Relaxed surfaces of TeSrBa2O6 (I4/m)

Miller indices refer to the conventional cell with roughly a = 6.0 Å, c = 8.7 Å. A slab's termination, or an adsorbate's site, needn't be the most stable one. Unless it was free, the lattice is the bulk crystal's, which may come from another functional.

A (001) slab (12 Ba, 36 O, 6 Sr and 6 Te atoms), relaxed in r2SCAN+rVV10 with the first 20 atoms held:
60
Lattice="6.033 0 0 0 12.0659 0 0 0 26.8101" pbc="T T F"
Sr 0 0 12.213
O 4.117 1.436 12.213
O 1.436 1.916 12.213
Te 3.016 3.016 12.213
O 4.597 4.117 12.213
O 1.916 4.597 12.213
Sr 0 6.033 12.213
O 4.117 7.469 12.213
O 1.436 7.949 12.213
Te 3.016 9.049 12.213
O 4.597 10.15 12.213
O 1.916 10.63 12.213
O 3.016 3.016 14.14
O 3.016 9.049 14.14
Ba 3.016 0 14.369
Ba 0 3.016 14.369
Ba 3.016 6.033 14.369
Ba 0 9.049 14.369
O 0 0 14.597
O 0 6.033 14.597
Sr 3.017 3.016 7.691
Sr 3.017 9.049 7.691
O 1.383 1.278 7.958
O 4.756 1.384 7.961
O 1.278 4.65 7.955
O 4.65 4.756 7.957
O 1.383 7.311 7.958
O 4.756 7.417 7.961
O 1.278 10.683 7.955
O 4.65 10.789 7.957
Te 0 0 8.1
Te 0 6.033 8.1
Ba 3.016 0 10.013
Ba 0.001 3.017 10.013
O 0.002 6.03 9.95
Ba 3.016 6.033 10.013
Ba 0.001 9.05 10.013
O 0.002 12.063 9.95
O 3.016 3.016 10.229
O 3.016 9.049 10.229
O 4.909 1.606 16.438
O 4.909 7.639 16.438
Te 6.017 0.025 16.536
O 1.574 1.122 16.507
O 4.425 4.961 16.55
Te 6.017 6.058 16.536
O 1.574 7.155 16.507
O 4.425 10.994 16.55
Sr 2.976 3.062 16.569
O 1.059 4.462 16.574
Sr 2.976 9.095 16.569
O 1.059 10.495 16.574
O 5.984 0.112 18.473
O 5.984 6.145 18.473
Ba 3.056 0.201 18.566
Ba 5.837 2.98 18.558
Ba 3.056 6.234 18.566
Ba 5.837 9.013 18.558
O 3.395 2.636 18.91
O 3.395 8.669 18.91

A (101) slab (12 Ba, 36 O, 6 Sr and 6 Te atoms), relaxed in r2SCAN+rVV10:
60
Lattice="6.033 0 0 0 10.5258 0 0 0 30.631" pbc="T T F"
Sr 0.044 3.545 8.059
O 1.97 2.981 9.069
O 2.723 0.263 9.299
O 4.668 2.283 9.26
O 5.845 5.434 9.272
O 4.693 7.984 9.342
Ba 0.017 10.338 9.344
Ba 3.015 5.63 9.431
O 1.451 7.74 9.352
Te 3.036 1.853 10.273
Te 6.016 7.079 10.36
O 1.481 1.4 11.378
O 3.288 3.45 11.359
Ba 3.019 8.886 11.42
O 4.192 0.883 11.519
O 1.243 6.121 11.502
O 4.594 6.414 11.498
O 0.14 8.651 11.523
Ba 6.013 3.616 11.679
Sr 0.009 0.109 12.861
Sr 3.015 5.327 12.912
Ba 3.033 1.795 14.029
Ba 0.012 7.154 14.045
O 4.921 4.594 14.101
O 1.885 9.822 14.072
O 5.794 2.019 14.248
O 1.547 4.075 14.266
O 2.87 7.269 14.252
O 4.577 9.428 14.319
Te 0 3.61 15.315
Te 3.016 8.873 15.315
O 1.456 8.318 16.312
O 4.486 3.145 16.365
O 0.239 5.201 16.383
O 3.163 10.477 16.379
O 1.112 2.626 16.53
Ba 6.021 0.066 16.586
Ba 3 5.426 16.602
O 4.148 7.923 16.559
Sr 3.018 1.893 17.719
Sr 6.024 7.111 17.77
Ba 0.02 3.604 18.952
O 1.439 0.806 19.133
O 4.79 1.099 19.129
O 1.841 6.337 19.112
O 5.893 9.095 19.108
Ba 3.014 8.86 19.211
O 2.745 3.77 19.272
O 4.552 5.821 19.253
Te 0.017 0.141 20.271
Te 2.997 5.367 20.358
Ba 3.018 1.59 21.2
O 3.31 6.957 21.332
Ba 6.016 7.408 21.287
O 1.34 9.762 21.289
O 4.582 10.006 21.279
O 0.188 1.786 21.359
O 1.365 4.937 21.371
O 4.063 4.239 21.562
Sr 5.989 3.675 22.572

A (110) slab (6 Ba, 18 O, 3 Sr and 3 Te atoms), relaxed in r2SCAN+rVV10 with the first 10 atoms held:
30
Lattice="6.0661 0 0 -0.066 6.0657 0 0 0 27.0414" pbc="T T F"
O 3.239 3.274 12.166
Ba 3.033 0 12.403
Ba -0.033 3.033 12.403
O 5.761 5.824 12.64
O 1.333 1.348 14.197
Te 0 0 14.536
O 4.696 1.356 14.536
Sr 3 3.033 14.536
O 1.305 4.71 14.536
O 4.667 4.718 14.875
O 0.449 0.454 7.922
Ba 2.865 0.102 8.288
O 2.798 2.829 8.346
Ba 0.071 2.866 8.288
O 4.346 4.394 9.95
Sr 5.981 6.047 10.229
O 4.384 1.684 10.277
Te 3.019 3.052 10.255
O 1.636 4.402 10.277
O 1.674 1.692 10.573
O 0.219 0.221 16.489
Ba 6.012 3.041 16.691
Ba 2.976 6.045 16.691
O 2.703 2.732 16.791
O 4.312 4.359 18.531
O 4.373 1.712 18.633
Te 2.971 3.004 18.609
O 1.664 4.391 18.633
Sr 0.036 0.036 18.999
O 1.738 1.757 19.249

A (001) slab (20 Ba, 60 O, 10 Sr and 10 Te atoms), relaxed in r2SCAN+rVV10 with the first 40 atoms held:
100
Lattice="6.033 0 0 0 12.0659 0 0 0 35.4354" pbc="T T F"
O 3.016 3.016 14.14
O 3.016 9.049 14.14
Ba 3.016 0 14.369
Ba 0 3.016 14.369
Ba 3.016 6.033 14.369
Ba 0 9.049 14.369
O 0 0 14.597
O 0 6.033 14.597
Te 0 0 16.525
O 1.58 1.101 16.525
O 4.932 1.58 16.525
Sr 3.016 3.016 16.525
O 1.101 4.452 16.525
O 4.452 4.932 16.525
Te 0 6.033 16.525
O 1.58 7.134 16.525
O 4.932 7.613 16.525
Sr 3.016 9.049 16.525
O 1.101 10.485 16.525
O 4.452 10.965 16.525
O 0 0 18.453
O 0 6.033 18.453
Ba 3.016 0 18.682
Ba 0 3.016 18.682
Ba 3.016 6.033 18.682
Ba 0 9.049 18.682
O 3.016 3.016 18.91
O 3.016 9.049 18.91
Sr 0 0 20.838
O 4.117 1.436 20.838
O 1.436 1.916 20.838
Te 3.016 3.016 20.838
O 4.597 4.117 20.838
O 1.916 4.597 20.838
Sr 0 6.033 20.838
O 4.117 7.469 20.838
O 1.436 7.949 20.838
Te 3.016 9.049 20.838
O 4.597 10.15 20.838
O 1.916 10.63 20.838
Sr 3.016 3.017 7.69
Sr 3.016 9.049 7.69
O 1.378 1.283 7.98
O 4.75 1.377 7.98
O 1.283 4.655 7.981
O 4.656 4.75 7.981
O 1.378 7.316 7.98
O 4.75 7.41 7.98
O 1.283 10.688 7.981
O 4.656 10.783 7.981
Te 0 0 8.136
Te 0 6.033 8.136
O 0 0.001 9.988
Ba 3.017 0 10.014
Ba 0 3.016 10.014
O 0 6.034 9.988
Ba 3.017 6.033 10.014
Ba 0 9.049 10.014
O 3.017 3.016 10.215
O 3.017 9.049 10.215
O 4.102 1.424 12.195
O 1.424 1.931 12.195
Te 3.017 3.016 12.18
O 4.609 4.101 12.195
O 1.931 4.609 12.194
O 4.102 7.457 12.195
O 1.424 7.964 12.195
Te 3.017 9.049 12.18
O 4.609 10.134 12.195
O 1.931 10.642 12.194
Sr 0 0 12.286
Sr 0 6.033 12.286
O 3.01 3.024 22.77
O 3.01 9.057 22.77
Ba 3.027 0.003 22.979
Ba 6.032 3.028 22.973
Ba 3.027 6.036 22.979
Ba 6.032 9.061 22.973
O 0.023 5.897 23.23
O 0.023 11.93 23.23
O 4.913 1.563 25.002
O 4.913 7.596 25.002
O 1.573 1.073 25.111
O 1.573 7.106 25.111
Sr 2.971 3.023 25.194
O 4.415 4.927 25.19
Te 6.013 6.012 25.164
Sr 2.971 9.056 25.194
O 4.415 10.96 25.19
Te 6.013 12.045 25.164
O 1.05 4.416 25.265
O 1.05 10.449 25.265
O 5.964 0.123 27.096
O 5.964 6.156 27.096
Ba 3.032 0.145 27.189
Ba 5.825 2.913 27.183
Ba 3.032 6.178 27.189
Ba 5.825 8.946 27.183
O 3.382 2.572 27.527
O 3.382 8.605 27.527

A (110) slab (10 Ba, 30 O, 5 Sr and 5 Te atoms), relaxed in r2SCAN+rVV10 with the first 20 atoms held:
50
Lattice="6.0661 0 0 -0.066 6.0657 0 0 0 35.5733" pbc="T T F"
O 1.333 1.348 14.197
Te 0 0 14.536
O 4.696 1.356 14.536
Sr 3 3.033 14.536
O 1.305 4.71 14.536
O 4.667 4.718 14.875
O 0.239 0.241 16.432
Ba 3.033 0 16.669
Ba -0.033 3.033 16.669
O 2.761 2.792 16.906
O 4.333 4.381 18.463
Sr 0 0 18.802
O 4.371 1.677 18.802
Te 3 3.033 18.802
O 1.629 4.389 18.802
O 1.667 1.685 19.141
O 3.239 3.274 20.698
Ba 3.033 0 20.935
Ba -0.033 3.033 20.935
O 5.761 5.824 21.172
O 0.444 0.449 7.921
Ba 2.859 0.094 8.289
O 2.795 2.826 8.343
Ba 0.063 2.86 8.289
O 4.34 4.387 9.956
Sr 5.976 6.041 10.226
O 4.377 1.676 10.276
Te 3.012 3.045 10.253
O 1.629 4.395 10.276
O 1.666 1.685 10.569
O 3.223 3.258 12.163
Ba 3.032 0.001 12.414
Ba -0.032 3.032 12.414
O 5.763 5.826 12.638
O 1.321 1.336 22.768
Sr 2.994 3.026 22.999
O 4.686 1.345 23.076
O 1.294 4.7 23.076
Te 5.987 6.053 23.099
O 4.65 4.701 23.408
O 0.195 0.197 25.039
Ba 6.01 3.025 25.223
Ba 2.96 6.042 25.223
O 2.73 2.76 25.284
Te 2.965 2.997 27.111
O 4.305 4.352 27.064
O 4.361 1.703 27.163
O 1.655 4.38 27.163
Sr 0.017 0.018 27.534
O 1.716 1.734 27.693
